Relaxed structures: P42/mnm CoF2(100) on P-4m2 CdZnTe2(100) [zincblende (110)]

2 cells of CoF2(100) on 1 of CdZnTe2(100), with [010] along [010]; the film is strained by +0.4% and −4.3% in the plane and +3.1% along its normal. The learned potential PET-MAD placed the film on the substrate, for up to three pairs of terminations. DFT then relaxed up to 6 Å on each side of the interface, with the rest of the substrate held and the rest of the film rigid, and the same atoms of each slab alone.

The interface (5 Cd, 16 Co, 32 F, 10 Te and 5 Zn atoms), relaxed in r2SCAN+rVV10:
68
Lattice="4.4305 0 0 0 6.3806 0 0 0 53.76" pbc="T T F"
Te 2.211 4.465 6.667
Cd 4.427 5.92 7.386
Te 4.428 1.747 9.032
Zn 2.213 3.23 8.973
Cd 0 0 11.236
Te 2.215 4.653 11.236
Te 0 1.727 13.451
Zn 2.215 3.19 13.451
Cd 0 0 15.666
Te 2.215 4.653 15.666
Te 0 1.727 17.882
Zn 2.215 3.19 17.882
Cd 0 0 20.097
Te 2.215 4.653 20.097
Te 0.001 1.707 22.333
Zn 2.217 3.167 22.281
Te 2.192 4.68 24.458
Cd 4.396 6.368 24.572
Zn 2.284 2.962 26.396
Te 0.071 1.653 26.8
F 2.368 3.485 28.411
F 2.352 0.077 28.554
Co 3.286 1.709 29.247
Co 3.232 4.964 29.389
F 4.239 3.338 30.127
F 4.258 0.127 30.207
F 2.023 1.748 30.835
F 2.033 4.903 30.959
Co 1.081 0.144 31.737
Co 1.044 3.314 31.726
F 0.121 1.728 32.602
F 0.122 4.918 32.616
F 2.345 0.139 33.259
F 2.337 3.315 33.253
Co 3.271 1.728 34.135
Co 3.271 4.918 34.135
F 4.163 0.135 35.051
F 4.163 3.325 35.051
F 1.946 1.731 35.606
F 1.946 4.921 35.606
Co 1.057 0.133 36.523
Co 1.057 3.323 36.523
F 0.168 1.724 37.443
F 0.168 4.915 37.443
F 2.385 0.129 37.991
F 2.385 3.319 37.991
Co 3.271 1.728 38.911
Co 3.271 4.918 38.911
F 4.163 0.135 39.828
F 4.163 3.325 39.828
F 1.946 1.731 40.382
F 1.946 4.921 40.382
Co 1.057 0.133 41.299
Co 1.057 3.323 41.299
F 0.125 1.726 42.181
F 0.125 4.917 42.181
F 2.339 0.133 42.825
F 2.339 3.323 42.825
Co 3.276 1.728 43.705
Co 3.276 4.918 43.705
F 4.257 0.132 44.549
F 4.257 3.323 44.549
F 2.086 1.728 45.289
F 2.086 4.918 45.289
Co 1.01 0.126 46.138
Co 1.01 3.316 46.138
F 0.397 1.719 47.071
F 0.397 4.909 47.071

The strained slab of P42/mnm CoF2(100) alone (16 Co and 32 F atoms), relaxed in r2SCAN+rVV10:
48
Lattice="4.4305 0 0 0 6.3806 0 0 0 32" pbc="T T F"
F 2.598 0.128 6.642
F 2.597 3.318 6.642
Co 3.233 1.723 7.576
Co 3.233 4.913 7.576
F 4.289 0.13 8.433
F 4.288 3.32 8.433
F 2.035 1.726 9.168
F 2.035 4.916 9.169
Co 1.064 0.131 10.015
Co 1.064 3.321 10.015
F 0.127 1.726 10.893
F 0.127 4.916 10.893
F 2.346 0.131 11.535
F 2.345 3.322 11.535
Co 3.271 1.727 12.418
Co 3.271 4.918 12.418
F 4.164 0.134 13.334
F 4.164 3.325 13.334
F 1.947 1.731 13.888
F 1.947 4.921 13.888
Co 1.057 0.133 14.805
Co 1.057 3.323 14.805
F 0.169 1.724 15.725
F 0.169 4.915 15.725
F 2.385 0.129 16.273
F 2.385 3.319 16.273
Co 3.271 1.727 17.194
Co 3.271 4.918 17.194
F 4.164 0.134 18.11
F 4.164 3.325 18.11
F 1.947 1.731 18.665
F 1.947 4.921 18.665
Co 1.057 0.133 19.581
Co 1.057 3.323 19.581
F 0.125 1.726 20.463
F 0.125 4.916 20.463
F 2.34 0.132 21.107
F 2.34 3.323 21.107
Co 3.277 1.727 21.987
Co 3.277 4.918 21.987
F 4.257 0.132 22.831
F 4.257 3.322 22.831
F 2.086 1.727 23.572
F 2.086 4.918 23.572
Co 1.011 0.125 24.42
Co 1.011 3.316 24.42
F 0.398 1.719 25.354
F 0.398 4.909 25.354

The interface (5 Cd, 16 Co, 32 F, 10 Te and 5 Zn atoms), relaxed in r2SCAN+rVV10:
68
Lattice="4.4305 0 0 0 6.3806 0 0 0 53.76" pbc="T T F"
Te 4.429 1.645 6.542
Zn 2.212 2.778 7.331
Cd 0.002 0.088 8.886
Te 2.215 4.718 9.056
Te 0 1.727 11.211
Zn 2.215 3.19 11.211
Cd 0 0 13.426
Te 2.215 4.653 13.426
Te 0 1.727 15.641
Zn 2.215 3.19 15.641
Cd 0 0 17.857
Te 2.215 4.653 17.857
Te 0 1.727 20.072
Zn 2.215 3.19 20.072
Te 2.192 4.644 22.299
Cd 4.41 6.369 22.27
Te 4.359 1.734 24.48
Zn 2.131 3.178 24.532
Cd 4.43 6.066 26.294
Te 2.219 4.506 26.784
F 0.106 2.917 28.638
F 0.085 6.306 28.617
Co 0.984 4.57 29.34
Co 0.962 1.431 29.528
F 1.983 6.181 30.244
F 1.999 3.001 30.288
F 4.189 4.593 30.965
F 4.188 1.389 31.089
Co 3.2 6.167 31.843
Co 3.218 3.004 31.855
F 2.255 1.393 32.722
F 2.262 4.585 32.718
F 0.05 2.995 33.384
F 0.045 6.172 33.379
Co 0.983 1.394 34.253
Co 0.983 4.584 34.253
F 1.876 2.991 35.169
F 1.876 6.181 35.169
F 4.09 1.397 35.723
F 4.09 4.588 35.723
Co 3.2 2.99 36.64
Co 3.2 6.18 36.64
F 2.311 1.391 37.56
F 2.311 4.581 37.56
F 0.097 2.986 38.108
F 0.097 6.176 38.108
Co 0.983 1.394 39.029
Co 0.983 4.584 39.029
F 1.876 2.991 39.945
F 1.876 6.181 39.945
F 4.09 1.397 40.5
F 4.09 4.588 40.5
Co 3.2 2.99 41.417
Co 3.2 6.18 41.417
F 2.268 1.393 42.298
F 2.268 4.583 42.298
F 0.052 2.989 42.942
F 0.052 6.179 42.942
Co 0.989 1.394 43.822
Co 0.989 4.584 43.822
F 1.969 2.989 44.666
F 1.969 6.179 44.666
F 4.229 1.394 45.407
F 4.229 4.584 45.407
Co 3.154 2.982 46.255
Co 3.154 6.173 46.255
F 2.541 1.385 47.189
F 2.541 4.576 47.189
